Relaxed structures: Ia-3 Mg3P2(110) on F-43m InAs(110)

1 cell of Mg3P2(110) on 4 of InAs(110), with [1-11] along [1-1-1]; the film is strained by +1.7% and +1.7% in the plane and −0.9% along its normal. The learned potential PET-MAD placed the film on the substrate, for up to three pairs of terminations. DFT then relaxed up to 6 Å on each side of the interface, with the rest of the substrate held and the rest of the film rigid, and the same atoms of each slab alone.

The interface (44 As, 44 In, 60 Mg and 40 P atoms), relaxed in r2SCAN+rVV10:
188
Lattice="8.6093 6.0877 0 -8.6093 6.0877 0 0 0 56" pbc="T T F"
As -2.147 1.722 6.554
As 2.158 1.722 6.554
As -2.147 7.81 6.554
As 2.158 7.81 6.554
In 0.003 0.433 7.286
In -4.302 6.521 7.286
In 0.003 6.521 7.286
In 4.307 6.521 7.286
In -2.143 3.034 8.865
In 2.162 3.034 8.865
In -2.143 9.122 8.865
In 2.162 9.122 8.865
As -4.296 4.554 8.988
As 0.009 4.555 8.988
As 4.314 4.554 8.988
As 0.009 10.642 8.988
In 0.003 0.021 11.14
As -2.148 1.553 11.081
As 2.156 1.553 11.081
In -4.301 6.109 11.14
In 0.003 6.109 11.14
In 4.308 6.109 11.14
As -2.148 7.641 11.081
As 2.156 7.641 11.081
In -2.152 3.044 13.257
In 2.152 3.044 13.257
As -4.305 4.566 13.257
As 0 4.566 13.257
As 4.305 4.566 13.257
In -2.152 9.132 13.257
In 2.152 9.132 13.257
As 0 10.653 13.257
In 0 0 15.409
As -2.152 1.522 15.409
As 2.152 1.522 15.409
In -4.305 6.088 15.409
In 0 6.088 15.409
In 4.305 6.088 15.409
As -2.152 7.61 15.409
As 2.152 7.61 15.409
In -2.152 3.044 17.562
In 2.152 3.044 17.562
As -4.305 4.566 17.562
As 0 4.566 17.562
As 4.305 4.566 17.562
In -2.152 9.132 17.562
In 2.152 9.132 17.562
As 0 10.653 17.562
In 0 0 19.714
As -2.152 1.522 19.714
As 2.152 1.522 19.714
In -4.305 6.088 19.714
In 0 6.088 19.714
In 4.305 6.088 19.714
As -2.152 7.61 19.714
As 2.152 7.61 19.714
In -2.152 3.044 21.866
In 2.152 3.044 21.866
As -4.305 4.566 21.866
As 0 4.566 21.866
As 4.305 4.566 21.866
In -2.152 9.132 21.866
In 2.152 9.132 21.866
As 0 10.653 21.866
As 2.136 1.517 24.009
In -4.311 6.103 23.991
In 0.003 6.08 24.025
In 4.3 6.091 24.012
In 8.595 6.077 24.016
As -2.15 7.607 24.024
As 2.149 7.609 24.013
As 6.453 7.607 23.999
In 2.153 3.078 26.12
As -4.319 4.534 26.096
In -2.168 9.16 26.15
In -2.159 3.006 26.166
As -0.024 4.562 26.185
As 4.298 4.587 26.17
In 2.134 9.084 26.197
As 0.006 10.641 26.155
In -4.314 6.179 28.108
In -0.031 0.04 28.262
As -2.17 1.547 28.316
As 2.121 1.639 28.343
In 4.296 6.105 28.336
In 0.008 6.178 28.271
As 2.165 7.649 28.378
As -2.153 7.73 28.404
Mg -2.17 3.186 30.282
Mg 2.005 3.531 30.265
P -4.335 4.709 30.383
P 4.293 4.664 30.446
Mg 2.104 9.222 30.43
Mg -2.027 9.588 30.406
P 0.17 10.893 30.443
P -0.213 4.926 30.577
Mg -6.317 6.295 30.664
Mg -2.426 6.329 30.74
Mg 4.375 6.451 32.213
Mg -0.264 0.318 32.342
P 1.895 1.985 32.402
Mg 0.164 6.785 32.437
P -2.138 8.04 32.54
P -2.208 1.993 32.579
Mg 4.161 3.193 32.594
P 2.36 8.036 32.7
Mg -0.127 3.518 32.824
Mg -4.215 3.588 32.772
P 4.491 4.986 34.435
Mg -2.4 6.372 34.493
Mg -6.457 6.743 34.519
P -0.016 5.307 34.614
Mg -1.896 9.627 34.566
Mg 1.826 9.617 34.692
P -0.042 11.366 34.655
P -4.554 5.009 34.823
Mg 2.371 6.382 34.76
Mg 6.347 6.748 34.793
Mg 0.053 3.539 36.458
Mg 4.132 3.589 36.513
P -2.393 8.031 36.541
P 2.118 1.958 36.733
Mg -4.198 3.217 36.675
P 2.118 8.047 36.734
Mg -0.171 6.787 36.793
P -1.978 1.972 36.926
Mg 0.106 0.328 36.953
Mg -4.426 6.465 37.011
P 0.171 5.001 38.64
Mg -2.136 9.333 38.692
Mg 1.896 9.713 38.691
P -4.338 4.705 38.832
P 4.268 4.726 38.828
Mg 2.395 6.462 38.751
Mg 6.149 6.459 38.907
Mg 2.062 3.248 38.966
Mg -1.964 3.628 38.972
P -0.24 11.083 39.019
Mg -0.173 6.414 40.708
Mg -4.253 6.471 40.652
P 1.912 8.058 40.735
Mg 0.108 0.696 40.864
P -2.186 1.957 40.926
P -2.188 8.047 40.927
Mg -4.478 3.221 40.989
P 2.324 1.948 41.118
Mg 4.407 3.593 41.144
Mg -0.119 9.623 41.201
P -4.131 5.008 42.834
Mg -1.908 3.544 42.946
Mg 6.203 6.377 42.883
Mg 2.176 6.756 42.885
P -0.031 5.279 43.023
P -0.031 11.387 43.022
Mg 1.842 3.543 43.102
P 4.066 5.003 43.215
Mg -6.267 6.382 43.163
Mg -2.234 6.759 43.16
Mg 0.053 9.627 44.844
P -2.4 1.947 44.938
Mg -4.478 3.589 44.899
Mg -0.166 0.707 45.148
P 2.126 1.976 45.108
Mg 4.439 3.203 45.05
P 2.127 8.055 45.097
Mg 0.104 6.449 45.325
P -1.954 8.066 45.284
Mg 4.166 6.438 45.383
Mg -2.136 3.355 47.037
P 0.186 11.091 47.01
Mg 1.89 3.64 47.086
Mg -6.244 6.489 47.131
P -4.329 4.816 47.195
P 4.286 4.659 47.269
Mg -2.442 6.553 47.375
Mg 2.106 9.342 47.35
Mg -1.925 9.683 47.429
P -0.19 5.113 47.488
Mg -0.265 0.527 48.825
Mg 4.31 6.638 48.787
P 1.828 1.965 49.144
Mg 0.148 7.217 49.073
Mg -4.418 8.795 49.107
P -2.207 2.032 49.276
Mg -4.279 3.491 49.375
Mg -0.154 3.455 49.365
P -2.135 8.08 49.353
P 2.417 8.064 49.482

The strained slab of Ia-3 Mg3P2(110) alone (60 Mg and 40 P atoms), relaxed in r2SCAN+rVV10:
100
Lattice="8.6093 6.0877 0 -8.6093 6.0877 0 0 0 33.6" pbc="T T F"
P 0.224 11.139 7.151
P 4.322 4.697 7.316
Mg -2.223 3.318 7.406
P -4.379 4.634 7.407
Mg 1.977 4.077 7.52
P -0.345 4.99 7.544
Mg -6.269 6.313 7.548
Mg -1.94 10.066 7.653
Mg 1.936 9.495 7.772
Mg -2.541 6.245 7.862
Mg 4.358 6.403 9.115
Mg -0.175 0.312 9.234
P 1.905 2.05 9.242
Mg 4.192 3.258 9.444
Mg 0.119 6.75 9.407
P -2.101 8.106 9.441
P -2.211 1.912 9.483
Mg -0.204 3.547 9.743
P 2.337 7.97 9.688
Mg -4.211 3.547 9.758
P 4.488 4.985 11.404
Mg -2.404 6.4 11.444
Mg -6.446 6.791 11.418
Mg -1.912 9.649 11.534
P -0.04 5.294 11.588
P -0.029 11.379 11.588
Mg 2.357 6.34 11.74
Mg 6.349 6.728 11.731
Mg 1.817 9.62 11.66
P -4.558 5.021 11.771
Mg 0.048 3.534 13.402
Mg 4.127 3.584 13.457
P -2.398 8.026 13.485
Mg -4.203 3.212 13.62
P 2.114 1.953 13.678
Mg -0.176 6.782 13.738
P 2.113 8.042 13.679
Mg 0.101 0.323 13.898
P -1.983 1.966 13.871
Mg -4.43 6.46 13.955
P 0.167 4.996 15.584
Mg -2.141 9.327 15.637
Mg 1.891 9.708 15.636
Mg 2.39 6.457 15.696
P -4.343 4.699 15.777
P 4.264 4.721 15.772
Mg 2.057 3.243 15.911
Mg -1.969 3.622 15.916
Mg 6.144 6.454 15.852
P -0.244 11.078 15.964
Mg -4.258 6.466 17.597
Mg -0.177 6.409 17.653
P 1.907 8.052 17.68
Mg 0.103 0.691 17.808
P -2.19 1.952 17.871
Mg -4.483 3.216 17.933
P -2.192 8.042 17.871
P 2.319 1.943 18.062
Mg 4.402 3.588 18.088
Mg -0.124 9.617 18.146
P -4.136 5.003 19.778
Mg 6.198 6.372 19.827
Mg 2.172 6.751 19.83
Mg -1.913 3.539 19.89
Mg 1.837 3.537 20.047
P -0.036 5.273 19.968
P -0.035 11.382 19.966
Mg -6.271 6.377 20.107
Mg -2.239 6.753 20.105
P 4.061 4.998 20.16
Mg -4.482 3.584 21.843
Mg 0.048 9.622 21.789
P -2.405 1.941 21.883
Mg 4.435 3.198 21.995
P 2.123 8.049 22.041
Mg -0.171 0.702 22.093
P 2.121 1.971 22.052
P -1.959 8.061 22.228
Mg 0.099 6.443 22.27
Mg 4.162 6.433 22.327
Mg -2.14 3.35 23.982
Mg 1.886 3.635 24.031
P 0.181 11.086 23.955
P -4.334 4.811 24.14
Mg -6.249 6.483 24.076
P 4.282 4.654 24.214
Mg -2.447 6.548 24.319
Mg 2.101 9.337 24.295
P -0.194 5.108 24.432
Mg -1.93 9.678 24.373
Mg 4.305 6.633 25.731
Mg -0.27 0.522 25.769
Mg 0.144 7.212 26.017
P 1.823 1.959 26.088
Mg -4.423 8.79 26.052
P -2.211 2.027 26.221
Mg -0.159 3.45 26.309
Mg -4.284 3.486 26.319
P -2.14 8.074 26.298
P 2.413 8.059 26.426

The interface (44 As, 44 In, 60 Mg and 40 P atoms), relaxed in r2SCAN+rVV10:
188
Lattice="8.6093 6.0877 0 -8.6093 6.0877 0 0 0 56" pbc="T T F"
As -2.147 1.722 6.519
As 2.158 1.722 6.519
As -2.147 7.81 6.519
As 2.158 7.81 6.519
In 0.003 0.433 7.251
In -4.302 6.521 7.251
In 0.003 6.521 7.251
In 4.307 6.521 7.251
In -2.143 3.034 8.83
In 2.162 3.034 8.83
In -2.143 9.122 8.83
In 2.162 9.122 8.83
As -4.296 4.554 8.953
As 0.009 4.555 8.953
As 4.314 4.554 8.953
As 0.009 10.642 8.953
As -2.148 1.553 11.046
As 2.156 1.553 11.046
As -2.148 7.641 11.046
As 2.156 7.641 11.046
In 0.003 0.021 11.105
In -4.301 6.109 11.105
In 0.003 6.109 11.105
In 4.308 6.109 11.105
In -2.152 3.044 13.222
In 2.152 3.044 13.222
As -4.305 4.566 13.222
As 0 4.566 13.222
As 4.305 4.566 13.222
In -2.152 9.132 13.222
In 2.152 9.132 13.222
As 0 10.653 13.222
In 0 0 15.374
As -2.152 1.522 15.374
As 2.152 1.522 15.374
In -4.305 6.088 15.374
In 0 6.088 15.374
In 4.305 6.088 15.374
As -2.152 7.61 15.374
As 2.152 7.61 15.374
In -2.152 3.044 17.527
In 2.152 3.044 17.527
As -4.305 4.566 17.527
As 0 4.566 17.527
As 4.305 4.566 17.527
In -2.152 9.132 17.527
In 2.152 9.132 17.527
As 0 10.653 17.527
In 0 0 19.679
As -2.152 1.522 19.679
As 2.152 1.522 19.679
In -4.305 6.088 19.679
In 0 6.088 19.679
In 4.305 6.088 19.679
As -2.152 7.61 19.679
As 2.152 7.61 19.679
In -2.152 3.044 21.831
In 2.152 3.044 21.831
As -4.305 4.566 21.831
As 0 4.566 21.831
As 4.305 4.566 21.831
In -2.152 9.132 21.831
In 2.152 9.132 21.831
As 0 10.653 21.831
In -0.006 0.008 23.968
As -2.151 1.538 24.006
As 2.155 1.523 23.985
In -4.298 6.099 23.957
In 0.004 6.09 23.971
In 4.322 6.08 23.988
As -2.144 7.612 23.97
As 2.163 7.591 23.954
In 2.155 3.082 26.106
As -4.313 4.549 26.069
As -0.003 4.572 26.115
In -2.141 9.142 26.106
In 2.173 9.075 26.118
As 0.038 10.632 26.092
In -2.146 3.05 26.18
As 4.322 4.574 26.155
In -0.035 0.15 28.088
In -4.381 6.172 28.11
In 0.067 6.125 28.23
In 4.377 6.204 28.24
As -2.145 7.627 28.27
As 2.182 7.659 28.298
As -2.132 1.716 28.446
As 2.14 1.711 28.367
Mg -2.043 9.408 30.174
Mg 2.131 9.373 30.219
Mg 2.231 3.652 30.306
P -4.536 4.97 30.382
P 0.022 10.988 30.411
P 0.02 4.914 30.491
P 4.517 4.889 30.548
Mg -2.273 6.079 30.642
Mg 6.633 6.511 30.746
Mg -6.522 6.457 30.809
Mg -0.257 3.22 32.364
Mg -4.226 3.581 32.429
Mg 0.338 6.503 32.439
P -1.926 7.983 32.357
P 2.131 2.199 32.52
Mg 4.012 6.478 32.577
P 2.182 8.252 32.566
Mg 4.515 3.216 32.653
Mg -0.014 9.691 32.682
P -2.365 1.839 32.768
Mg -6.345 6.505 34.343
P -0.217 4.898 34.428
Mg -2.274 6.549 34.413
P -4.284 4.923 34.634
P 4.3 4.9 34.608
Mg 6.596 6.145 34.586
Mg 1.999 3.66 34.69
P 0.231 11.021 34.814
Mg -2.229 3.336 34.922
Mg 2.32 9.385 34.87
P 2.365 1.86 36.537
Mg 4.588 3.324 36.649
Mg 0.063 6.2 36.589
Mg 4.09 6.578 36.586
P -2.144 1.569 36.725
P -2.144 7.677 36.727
Mg -0.272 9.413 36.806
Mg 0.229 0.486 36.866
Mg -4.347 6.197 36.864
P 1.952 7.953 36.919
Mg -2.06 3.329 38.548
Mg 2.018 3.279 38.602
P 4.103 4.925 38.63
P 0.005 4.91 38.823
Mg 2.297 9.739 38.765
P 0.005 10.996 38.824
Mg 6.325 6.169 38.883
P -4.092 4.896 39.016
Mg -2.007 6.54 39.043
Mg 2.07 6.49 39.1
P -1.942 1.867 40.73
Mg 0.281 0.406 40.841
Mg 4.36 3.623 40.782
Mg -0.217 9.33 40.781
P 2.155 2.141 40.917
P 2.158 8.251 40.922
Mg -4.574 6.497 40.997
Mg -4.077 3.24 41.062
Mg -0.052 3.62 41.056
P -2.353 7.96 41.109
Mg 2.243 6.484 42.742
Mg 6.323 6.541 42.798
P -0.201 10.986 42.825
P -4.299 4.911 43.016
P 4.308 4.908 43.016
Mg -2.006 6.172 42.953
Mg 2.018 9.735 43.078
Mg 2.293 3.274 43.233
P 0.211 4.92 43.207
Mg -2.233 9.421 43.291
Mg -4.532 6.62 44.943
P 2.372 7.926 44.92
Mg 0.08 0.147 44.954
Mg -3.998 3.333 45.023
P -2.153 1.576 45.098
Mg -0.267 3.299 45.15
P -2.139 7.659 45.098
Mg 0.219 6.541 45.239
P 1.943 1.879 45.28
Mg 4.26 6.162 45.27
Mg -1.978 9.412 46.937
Mg 2.036 9.417 46.919
P -4.513 4.992 46.991
Mg 2.237 3.599 47.245
P -0.086 4.836 47.239
P 0.033 11.043 47.197
Mg -2.293 6.2 47.282
P 4.522 4.809 47.443
Mg 6.6 6.541 47.447
Mg -6.535 6.543 47.566
Mg 0.377 6.704 48.802
Mg -4.107 3.454 48.896
Mg -0.233 2.859 49.026
Mg 4.1 6.627 49.149
P -1.827 7.964 49.135
Mg -4.159 8.843 49.162
P 2.208 8.319 49.261
Mg 0.05 9.624 49.27
P 2.114 2.143 49.365
P -2.402 1.813 49.516

The strained slab of Ia-3 Mg3P2(110) alone (60 Mg and 40 P atoms), relaxed in r2SCAN+rVV10:
100
Lattice="8.6093 6.0877 0 -8.6093 6.0877 0 0 0 33.6" pbc="T T F"
P -4.573 4.897 7.137
P -0.028 4.888 7.287
Mg -2.015 9.531 7.283
Mg 2.105 9.475 7.276
P 0.039 10.956 7.361
Mg 2.251 4.129 7.531
P 4.605 4.927 7.501
Mg -2.311 5.773 7.564
Mg 6.688 6.37 7.803
Mg -6.466 6.323 7.854
P -1.969 7.86 9.149
Mg -0.251 3.285 9.219
Mg -4.272 3.636 9.292
Mg 0.286 6.417 9.271
P 2.158 2.218 9.373
Mg 4.066 6.478 9.519
P 2.158 8.165 9.46
P -2.36 1.874 9.646
Mg 4.556 3.252 9.554
Mg -0.032 9.635 9.607
Mg -6.337 6.524 11.259
Mg -2.274 6.526 11.312
P -0.213 4.899 11.363
P 4.314 4.899 11.546
Mg 6.606 6.162 11.493
Mg 2.003 3.67 11.596
P -4.295 4.913 11.552
P 0.234 11.017 11.718
Mg -2.217 3.342 11.824
Mg 2.316 9.373 11.765
P 2.364 1.866 13.443
Mg 0.062 6.205 13.494
Mg 4.089 6.584 13.492
P -2.145 1.575 13.631
Mg 4.587 3.33 13.555
P -2.145 7.683 13.633
Mg -0.273 9.419 13.712
Mg 0.228 0.492 13.772
Mg -4.348 6.203 13.769
P 1.951 7.959 13.825
Mg -2.061 3.335 15.453
Mg 2.017 3.284 15.508
P 4.102 4.93 15.536
P 0.004 4.915 15.729
Mg 2.296 9.745 15.671
P 0.004 11.002 15.73
Mg 6.324 6.175 15.789
P -4.093 4.902 15.922
Mg -2.008 6.545 15.949
Mg 2.069 6.496 16.006
P -1.943 1.873 17.635
Mg 0.28 0.412 17.747
Mg 4.359 3.629 17.688
Mg -0.218 9.336 17.687
P 2.154 2.147 17.823
P 2.157 8.257 17.828
Mg -4.575 6.502 17.903
Mg -4.078 3.246 17.968
Mg -0.053 3.625 17.962
P -2.354 7.966 18.015
Mg 2.242 6.49 19.648
Mg 6.322 6.547 19.703
P -0.202 10.992 19.731
P -4.3 4.917 19.922
P 4.307 4.914 19.922
Mg -2.007 6.177 19.859
Mg 2.017 9.741 19.984
Mg 2.292 3.28 20.139
P 0.21 4.926 20.113
Mg -2.234 9.427 20.197
Mg -4.533 6.625 21.848
P 2.371 7.932 21.826
Mg 0.079 0.153 21.86
Mg -3.999 3.339 21.929
P -2.154 1.582 22.004
P -2.14 7.665 22.004
Mg -0.268 3.305 22.056
Mg 0.218 6.547 22.144
P 1.942 1.885 22.186
Mg 4.259 6.167 22.176
Mg -1.98 9.418 23.842
Mg 2.035 9.423 23.824
P -4.514 4.997 23.896
P -0.087 4.842 24.145
P 0.032 11.049 24.102
Mg 2.236 3.604 24.151
Mg -2.294 6.206 24.188
P 4.521 4.815 24.349
Mg 6.599 6.547 24.352
Mg -6.536 6.548 24.472
Mg 0.376 6.709 25.708
Mg -4.108 3.459 25.802
Mg -0.234 2.865 25.931
P -1.828 7.97 26.041
Mg 4.099 6.633 26.055
Mg -4.16 8.849 26.068
P 2.207 8.325 26.167
Mg 0.049 9.63 26.175
P 2.113 2.149 26.271
P -2.403 1.819 26.421
